Relaxed structures: Fm-3m SrS(100) on I-42d ZnSnAs2(110)

8 cells of SrS(100) on 3 of ZnSnAs2(110), with [010] along [001]; the film is strained by +3.0% and −2.8% in the plane and +0.2% along its normal. The learned potential PET-MAD placed the film on the substrate, for up to three pairs of terminations. DFT then relaxed up to 6 Å on each side of the interface, with the rest of the substrate held and the rest of the film rigid, and the same atoms of each slab alone.

The interface (66 As, 48 S, 33 Sn, 48 Sr and 33 Zn atoms), relaxed in r2SCAN+rVV10:
228
Lattice="-9.5624 6.7572 0 -2.3812 -13.5144 0 0 0 53.76" pbc="T T F"
As -4.693 -9.439 7.348
As -9.34 -5.969 7.293
As -2.171 -5.969 7.293
As -7.087 -2.682 7.348
As -4.565 0.788 7.293
As -9.48 4.075 7.348
Sn -11.569 -6.929 7.976
Sn -4.4 -6.929 7.976
Zn -9.27 -3.667 8.011
Zn -2.102 -3.667 8.011
Sn -6.794 -0.172 7.976
Zn -4.495 3.09 8.011
As -8.305 -9.19 9.528
Zn -8.438 -6.714 9.474
Zn -1.269 -6.714 9.474
As -10.698 -2.432 9.528
As -3.53 -2.432 9.528
Zn -3.663 0.043 9.474
Sn -3.565 -10.164 9.6
Sn -5.959 -3.407 9.6
Sn -8.353 3.351 9.6
As -6.072 -6.02 9.734
As -8.466 0.737 9.734
As -1.298 0.737 9.734
As -9.599 -5.995 11.563
As -2.431 -5.995 11.563
As -4.824 0.762 11.563
Sn -7.156 -10.129 11.684
Zn -4.766 -6.769 11.703
Sn -9.549 -3.372 11.684
Sn -2.381 -3.372 11.684
Zn -7.16 -0.012 11.703
Zn -9.554 6.745 11.703
As -4.7 -9.221 11.79
As -7.094 -2.464 11.79
As -9.488 4.293 11.79
As -3.52 -12.59 13.65
Zn -3.578 -10.136 13.748
Sn -8.359 -6.757 13.748
Sn -1.191 -6.757 13.748
As -5.914 -5.833 13.65
Zn -5.972 -3.379 13.748
Sn -3.584 0 13.748
As -8.308 0.924 13.65
Zn -8.366 3.379 13.748
As -10.808 -2.613 13.845
As -3.639 -2.613 13.845
As -6.033 4.144 13.845
As -4.83 -9.371 15.719
As -7.223 -2.613 15.719
As -9.617 4.144 15.719
Sn -4.775 -6.757 15.816
Zn -9.556 -3.379 15.816
Zn -2.388 -3.379 15.816
Sn -7.169 0 15.816
Sn 0 0 15.816
Zn -4.781 3.379 15.816
As -9.498 -5.833 15.914
As -2.33 -5.833 15.914
As -4.723 0.924 15.914
As -8.302 -9.212 17.788
As -10.695 -2.455 17.788
As -3.527 -2.455 17.788
Sn -3.578 -10.136 17.885
Zn -8.359 -6.757 17.885
Zn -1.191 -6.757 17.885
Sn -5.972 -3.379 17.885
Zn -3.584 0 17.885
Sn -8.366 3.379 17.885
As -6.026 -5.992 17.982
As -8.42 0.765 17.982
As -1.251 0.765 17.982
As -9.611 -5.992 19.856
As -2.442 -5.992 19.856
As -4.836 0.765 19.856
Zn -4.775 -6.757 19.953
Sn -9.556 -3.379 19.953
Sn -2.388 -3.379 19.953
Zn -7.169 0 19.953
Zn 0 0 19.953
Sn -4.781 3.379 19.953
As -4.717 -9.212 20.051
As -7.111 -2.454 20.051
As -9.505 4.303 20.051
As -3.52 -12.59 21.925
As -5.914 -5.833 21.925
As -8.308 0.924 21.925
Zn -3.578 -10.136 22.022
Sn -8.359 -6.757 22.022
Sn -1.191 -6.757 22.022
Zn -5.972 -3.379 22.022
Sn -3.584 0 22.022
Zn -8.366 3.379 22.022
As -10.808 -2.613 22.119
As -3.639 -2.613 22.119
As -6.033 4.144 22.119
Zn -7.101 -10.156 24.018
As -4.785 -9.373 23.998
As -7.253 -2.623 23.962
As -9.605 4.121 23.988
Sn -4.788 -6.753 24.094
Zn -2.379 -3.393 24.08
Sn -7.187 -0.021 24.078
Sn -9.551 6.738 24.061
As -2.326 -5.854 24.217
As -9.505 -5.826 24.195
Zn -9.601 -3.343 24.171
As -4.732 0.915 24.175
As -8.266 -9.188 25.966
As -3.576 -2.381 26.024
Sn -8.299 3.329 26.125
Sn -3.526 -10.134 26.179
Zn -8.469 -6.724 26.239
As -6.118 -5.965 26.218
Sn -6.023 -3.349 26.154
Zn -3.593 0.075 26.187
As -1.224 0.753 26.236
Zn -1.286 -6.715 26.299
As -10.663 -2.425 26.256
As -8.449 0.722 26.257
Zn -11.497 -6.972 27.682
Sn -4.479 3.081 27.713
Zn -4.521 -6.855 27.777
Sn -2.137 -3.58 27.807
Zn -6.791 -0.211 27.756
Sn -9.405 -3.636 28.295
As -4.652 -9.232 28.377
As -9.363 -6.206 28.432
As -2.36 -6.02 28.438
As -6.983 -2.582 28.447
As -4.622 0.647 28.357
As -9.367 4.188 28.356
S -9.932 -3.571 30.811
Sr -11.767 -6.471 31.333
Sr -7.563 -5.526 31.316
S -1.64 -2.171 31.348
Sr -2.854 -8.827 31.36
S -5.212 -7.169 31.378
Sr -3.976 -0.417 31.436
Sr -8.759 2.918 31.433
S -4.507 -11.45 31.497
Sr -6.934 -9.768 31.505
S -9.334 -8.097 31.503
Sr -3.367 -4.708 31.469
Sr -8.059 -1.178 31.47
S -6.375 1.271 31.488
S -5.727 -2.983 31.557
S -10.492 0.387 31.58
Sr -4.549 -11.43 34.423
S -6.934 -9.723 34.448
S -2.768 -8.895 34.375
Sr -9.345 -8.049 34.425
Sr -5.175 -7.182 34.407
S -11.698 -6.323 34.357
S -7.595 -5.49 34.356
Sr -5.753 -2.975 34.447
Sr -1.594 -2.137 34.405
S -8.168 -1.323 34.439
S -3.966 -0.43 34.443
Sr -6.364 1.258 34.445
S -8.761 2.953 34.445
S -3.373 -4.677 34.451
Sr -9.949 -3.801 34.482
Sr -10.537 0.409 34.458
S -4.563 -11.418 37.437
Sr -6.953 -9.729 37.437
Sr -2.772 -8.884 37.437
S -9.344 -8.04 37.437
S -5.163 -7.195 37.437
Sr -11.735 -6.35 37.437
Sr -7.553 -5.506 37.437
Sr -3.372 -4.661 37.437
S -9.944 -3.817 37.437
S -5.763 -2.972 37.437
S -1.582 -2.127 37.437
Sr -8.153 -1.283 37.437
Sr -3.972 -0.438 37.437
S -10.544 0.407 37.437
S -6.363 1.252 37.437
Sr -8.753 2.941 37.437
Sr -4.563 -11.418 40.457
S -6.953 -9.729 40.457
S -2.772 -8.884 40.457
Sr -9.344 -8.04 40.457
Sr -5.163 -7.195 40.457
S -11.735 -6.35 40.457
S -7.553 -5.506 40.457
S -3.372 -4.661 40.457
Sr -9.944 -3.817 40.457
Sr -5.763 -2.972 40.457
Sr -1.582 -2.127 40.457
S -8.153 -1.283 40.457
S -3.972 -0.438 40.457
Sr -10.544 0.407 40.457
Sr -6.363 1.252 40.457
S -8.753 2.941 40.457
S -4.562 -11.419 43.462
Sr -6.949 -9.725 43.477
Sr -2.768 -8.88 43.477
S -9.343 -8.041 43.462
S -5.162 -7.196 43.462
Sr -11.73 -6.347 43.477
Sr -7.549 -5.502 43.477
Sr -3.368 -4.657 43.477
S -9.943 -3.817 43.462
S -5.762 -2.973 43.462
S -1.581 -2.128 43.462
Sr -8.149 -1.279 43.477
Sr -3.967 -0.434 43.477
S -10.543 0.406 43.462
S -6.362 1.25 43.462
Sr -8.749 2.945 43.477
Sr -4.56 -11.42 46.418
Sr -9.342 -8.041 46.418
Sr -5.16 -7.196 46.418
Sr -9.942 -3.818 46.418
Sr -5.76 -2.973 46.418
Sr -1.579 -2.128 46.418
Sr -10.542 0.406 46.418
Sr -6.36 1.25 46.418
S -6.952 -9.73 46.466
S -2.77 -8.885 46.466
S -11.733 -6.351 46.466
S -7.552 -5.507 46.466
S -3.37 -4.662 46.466
S -8.152 -1.283 46.466
S -3.97 -0.439 46.466
S -8.752 2.94 46.466

The strained slab of Fm-3m SrS(100) alone (48 S and 48 Sr atoms), relaxed in r2SCAN+rVV10:
96
Lattice="-9.5624 6.7572 0 -2.3812 -13.5144 0 0 0 28.8" pbc="T T F"
S -4.585 -11.406 6.879
Sr -6.974 -9.718 6.928
Sr -2.793 -8.875 6.927
S -9.365 -8.028 6.88
S -5.184 -7.183 6.88
Sr -11.756 -6.339 6.928
Sr -7.575 -5.495 6.927
Sr -3.394 -4.651 6.928
S -9.965 -3.805 6.878
S -5.783 -2.96 6.88
S -1.603 -2.115 6.879
Sr -8.172 -1.268 6.928
Sr -3.993 -0.427 6.928
S -10.565 0.42 6.88
S -6.385 1.262 6.879
Sr -8.776 2.951 6.928
Sr -4.586 -11.406 9.87
S -6.977 -9.716 9.887
S -2.796 -8.871 9.887
Sr -9.367 -8.028 9.869
Sr -5.186 -7.183 9.87
S -11.758 -6.338 9.887
S -7.577 -5.492 9.887
S -3.396 -4.648 9.887
Sr -9.966 -3.804 9.869
Sr -5.786 -2.96 9.869
Sr -1.605 -2.115 9.87
S -8.177 -1.269 9.887
S -3.996 -0.424 9.887
Sr -10.568 0.418 9.87
Sr -6.386 1.264 9.871
S -8.777 2.954 9.887
S -4.586 -11.406 12.893
Sr -6.976 -9.716 12.893
Sr -2.795 -8.872 12.893
S -9.367 -8.027 12.893
S -5.186 -7.182 12.893
Sr -11.758 -6.338 12.893
Sr -7.577 -5.493 12.893
Sr -3.395 -4.648 12.893
S -9.967 -3.804 12.893
S -5.786 -2.959 12.893
S -1.605 -2.114 12.893
Sr -8.177 -1.27 12.893
Sr -3.995 -0.425 12.893
S -10.567 0.419 12.893
S -6.386 1.264 12.893
Sr -8.777 2.953 12.893
Sr -4.586 -11.406 15.913
S -6.976 -9.716 15.913
S -2.795 -8.872 15.913
Sr -9.367 -8.027 15.913
Sr -5.186 -7.182 15.913
S -11.758 -6.338 15.913
S -7.577 -5.493 15.913
S -3.395 -4.648 15.913
Sr -9.967 -3.804 15.913
Sr -5.786 -2.959 15.913
Sr -1.605 -2.114 15.913
S -8.177 -1.27 15.913
S -3.995 -0.425 15.913
Sr -10.567 0.419 15.913
Sr -6.386 1.264 15.913
S -8.777 2.953 15.913
S -4.585 -11.407 18.918
Sr -6.972 -9.712 18.933
Sr -2.791 -8.868 18.933
S -9.366 -8.028 18.918
S -5.185 -7.183 18.918
Sr -11.753 -6.334 18.933
Sr -7.572 -5.489 18.933
Sr -3.391 -4.644 18.933
S -9.966 -3.805 18.918
S -5.785 -2.96 18.918
S -1.604 -2.115 18.918
Sr -8.172 -1.266 18.933
Sr -3.991 -0.421 18.933
S -10.566 0.419 18.918
S -6.385 1.263 18.918
Sr -8.772 2.957 18.933
Sr -4.583 -11.407 21.874
S -6.975 -9.717 21.922
S -2.794 -8.873 21.922
Sr -9.365 -8.028 21.874
Sr -5.184 -7.184 21.874
S -11.756 -6.339 21.922
S -7.575 -5.494 21.922
S -3.393 -4.649 21.922
Sr -9.965 -3.805 21.874
Sr -5.784 -2.96 21.874
Sr -1.602 -2.116 21.874
S -8.175 -1.271 21.922
S -3.994 -0.426 21.922
Sr -10.565 0.418 21.874
Sr -6.383 1.263 21.874
S -8.775 2.953 21.922
